Relaxed structures: P6/mmm TiB2(10-12) on I-42m Cu2CdGeTe4(001)

2 cells of TiB2(10-12) on 1 of Cu2CdGeTe4(001), with [1-210] along [100]; the film is strained by +1.7% and +0.0% in the plane and +0.0% along its normal. The learned potential PET-MAD placed the film on the substrate, for up to three pairs of terminations. DFT then relaxed up to 6 Å on each side of the interface, with the rest of the substrate held and the rest of the film rigid, and the same atoms of each slab alone.

The interface (32 B, 4 Cd, 8 Cu, 4 Ge, 16 Te and 16 Ti atoms), relaxed in r2SCAN+rVV10:
80
Lattice="6.1527 0 0 0 6.1527 0 0 0 48" pbc="T T F"
Cu 3.08 0.031 7.356
Te 4.927 1.585 7.397
Te 1.264 4.595 7.398
Cd 3.074 3.067 8.971
Ge 6.15 6.15 9.087
Te 1.471 1.457 10.697
Te 4.674 4.692 10.695
Cu 3.076 0 12.029
Cu 0 3.076 12.029
Te 4.527 1.626 13.37
Te 1.626 4.527 13.37
Cd 0 0 15.014
Ge 3.076 3.076 15.014
Te 1.626 1.626 16.658
Te 4.527 4.527 16.658
Cu 3.076 0 17.998
Cu 0 3.076 17.998
Te 4.702 1.45 19.339
Te 1.45 4.702 19.339
Ge 0 0 20.983
Cd 3.076 3.076 20.983
Te 1.45 1.45 22.627
Te 4.702 4.702 22.627
Cu 3.076 0 23.967
Cu 0 3.076 23.967
Te 4.408 1.712 25.274
Te 1.793 4.399 25.321
Cd 0.053 6.126 26.454
Ge 3.348 3.23 27.271
Te 1.157 1.919 28.134
Te 4.361 0.162 28.89
Cu 4.328 3.834 29.383
Ti 2.775 1.748 30.456
Ti 5.909 1.753 30.48
B 2.796 3.958 30.98
B 5.873 3.957 30.975
B 1.262 3.279 31.29
B 4.337 3.224 31.358
Ti 1.261 5.508 31.828
Ti 4.336 5.516 31.764
B 1.264 1.704 32.203
B 4.337 1.699 32.227
B 2.8 0.947 32.645
B 5.876 0.946 32.65
Ti 2.794 3.278 33.173
Ti 5.877 3.277 33.171
B 2.797 5.614 33.599
B 5.874 5.614 33.602
B 1.26 4.867 34.059
B 4.336 4.868 34.053
Ti 1.26 1.039 34.507
Ti 4.335 1.047 34.504
B 1.26 3.379 34.983
B 4.336 3.38 34.985
B 2.798 2.633 35.423
B 5.873 2.633 35.423
Ti 2.798 4.96 35.888
Ti 5.874 4.96 35.888
B 2.798 1.145 36.338
B 5.874 1.145 36.338
B 1.26 0.399 36.79
B 4.336 0.399 36.79
Ti 1.259 2.734 37.259
Ti 4.335 2.734 37.259
B 1.259 5.059 37.708
B 4.336 5.059 37.708
B 2.798 4.304 38.161
B 5.874 4.304 38.161
Ti 2.796 0.532 38.585
Ti 5.872 0.532 38.585
B 2.798 2.812 39.146
B 5.874 2.812 39.146
B 1.259 2.061 39.573
B 4.335 2.061 39.573
Ti 1.258 4.451 39.988
Ti 4.335 4.451 39.988
B 1.26 0.501 40.387
B 4.336 0.501 40.387
B 2.797 5.889 40.672
B 5.873 5.889 40.672

The strained slab of P6/mmm TiB2(10-12) alone (32 B and 16 Ti atoms), relaxed in r2SCAN+rVV10:
48
Lattice="6.1527 0 0 0 6.1527 0 0 0 24" pbc="T T F"
Ti 2.792 1.66 6.938
Ti 5.868 1.66 6.938
B 2.792 3.928 7.35
B 5.868 3.928 7.35
B 1.254 3.23 7.617
B 4.33 3.23 7.617
Ti 1.254 5.496 8.203
Ti 4.33 5.496 8.203
B 1.254 1.69 8.619
B 4.33 1.69 8.619
B 2.792 0.935 9.072
B 5.868 0.935 9.072
Ti 2.792 3.264 9.577
Ti 5.868 3.264 9.577
B 2.792 5.597 10.01
B 5.868 5.597 10.01
B 1.254 4.855 10.462
B 4.33 4.855 10.462
Ti 1.254 1.037 10.913
Ti 4.33 1.037 10.913
B 1.254 3.371 11.39
B 4.33 3.371 11.39
B 2.792 2.627 11.831
B 5.868 2.627 11.831
Ti 2.792 4.954 12.297
Ti 5.868 4.954 12.297
B 2.792 1.139 12.747
B 5.868 1.139 12.747
B 1.254 0.394 13.199
B 4.33 0.394 13.199
Ti 1.253 2.728 13.668
Ti 4.33 2.728 13.668
B 1.254 5.053 14.117
B 4.33 5.053 14.117
B 2.792 4.299 14.57
B 5.869 4.299 14.57
Ti 2.79 0.527 14.994
Ti 5.867 0.527 14.994
B 2.792 2.806 15.555
B 5.868 2.806 15.555
B 1.253 2.055 15.982
B 4.329 2.055 15.982
Ti 1.252 4.446 16.397
Ti 4.329 4.446 16.397
B 1.254 0.495 16.796
B 4.33 0.495 16.796
B 2.791 5.883 17.081
B 5.868 5.883 17.081

The interface (32 B, 4 Cd, 8 Cu, 4 Ge, 16 Te and 16 Ti atoms), relaxed in r2SCAN+rVV10:
80
Lattice="6.1527 0 0 0 6.1527 0 0 0 48" pbc="T T F"
Cu 3.08 0.031 7.291
Te 4.927 1.585 7.332
Te 1.264 4.595 7.333
Cd 3.074 3.067 8.906
Ge 6.15 6.15 9.022
Te 1.471 1.457 10.632
Te 4.674 4.692 10.63
Cu 3.076 0 11.964
Cu 0 3.076 11.964
Te 4.527 1.626 13.305
Te 1.626 4.527 13.305
Cd 0 0 14.949
Ge 3.076 3.076 14.949
Te 1.626 1.626 16.593
Te 4.527 4.527 16.593
Cu 3.076 0 17.933
Cu 0 3.076 17.933
Te 4.702 1.45 19.274
Te 1.45 4.702 19.274
Ge 0 0 20.918
Cd 3.076 3.076 20.918
Te 1.45 1.45 22.562
Te 4.702 4.702 22.562
Cu 3.076 0 23.902
Cu 0 3.076 23.902
Te 1.686 4.493 25.21
Te 4.463 1.656 25.304
Cd 5.76 5.757 26.65
Ge 2.638 2.745 27.052
Te 4.904 3.634 28.297
Te 1.732 0.2 28.846
Cu 1.658 2.438 30.22
B 1.662 4.585 30.364
B 4.727 4.646 30.359
B 0.123 3.925 30.817
B 3.196 3.918 30.81
Ti 0.096 0.047 31.23
Ti 3.233 0.047 31.244
B 0.107 2.401 31.706
B 3.22 2.4 31.704
B 4.74 1.632 32.086
B 1.664 1.662 32.196
Ti 4.738 3.947 32.579
Ti 1.663 3.977 32.636
B 1.663 0.154 33.041
B 4.74 0.157 33.059
B 0.121 5.556 33.495
B 3.205 5.556 33.497
Ti 0.118 1.732 33.963
Ti 3.209 1.732 33.965
B 0.126 4.067 34.429
B 3.201 4.066 34.429
B 1.663 3.322 34.884
B 4.74 3.319 34.869
Ti 1.663 5.649 35.344
Ti 4.74 5.644 35.333
B 1.663 1.831 35.799
B 4.739 1.831 35.799
B 0.125 1.09 36.245
B 3.201 1.09 36.245
Ti 0.125 3.418 36.709
Ti 3.202 3.418 36.709
B 0.125 5.756 37.171
B 3.201 5.756 37.171
B 1.664 5.004 37.606
B 4.74 5.004 37.606
Ti 1.663 1.193 38.047
Ti 4.739 1.193 38.047
B 1.663 3.518 38.548
B 4.739 3.518 38.548
B 0.125 2.766 39.006
B 3.202 2.766 39.006
Ti 0.124 5.131 39.43
Ti 3.2 5.131 39.43
B 0.126 1.245 40.04
B 3.202 1.245 40.04
B 1.663 0.519 40.282
B 4.739 0.519 40.282
Ti 1.664 2.852 40.715
Ti 4.74 2.852 40.715

The strained slab of P6/mmm TiB2(10-12) alone (32 B and 16 Ti atoms), relaxed in r2SCAN+rVV10:
48
Lattice="6.1527 0 0 0 6.1527 0 0 0 24" pbc="T T F"
B 1.661 4.723 6.928
B 4.737 4.723 6.928
B 0.122 3.97 7.228
B 3.199 3.97 7.228
Ti 0.122 0.029 7.591
Ti 3.199 0.029 7.591
B 0.122 2.401 8.016
B 3.199 2.401 8.016
B 1.661 1.646 8.433
B 4.737 1.646 8.433
Ti 1.661 3.934 9.001
Ti 4.737 3.934 9.001
B 1.661 0.158 9.404
B 4.737 0.158 9.404
B 0.122 5.56 9.871
B 3.199 5.56 9.871
Ti 0.122 1.732 10.319
Ti 3.199 1.732 10.319
B 0.122 4.064 10.794
B 3.199 4.064 10.794
B 1.661 3.316 11.242
B 4.737 3.316 11.242
Ti 1.661 5.652 11.7
Ti 4.737 5.652 11.7
B 1.661 1.827 12.163
B 4.737 1.827 12.163
B 0.123 1.087 12.609
B 3.199 1.087 12.609
Ti 0.123 3.415 13.073
Ti 3.199 3.415 13.073
B 0.122 5.753 13.535
B 3.199 5.753 13.535
B 1.661 5.001 13.97
B 4.737 5.001 13.97
Ti 1.66 1.19 14.41
Ti 4.736 1.19 14.41
B 1.66 3.514 14.912
B 4.737 3.514 14.912
B 0.123 2.762 15.37
B 3.199 2.762 15.37
Ti 0.121 5.128 15.794
Ti 3.198 5.128 15.794
B 0.123 1.242 16.404
B 3.2 1.242 16.404
B 1.66 0.516 16.645
B 4.737 0.516 16.645
Ti 1.661 2.848 17.079
Ti 4.738 2.848 17.079
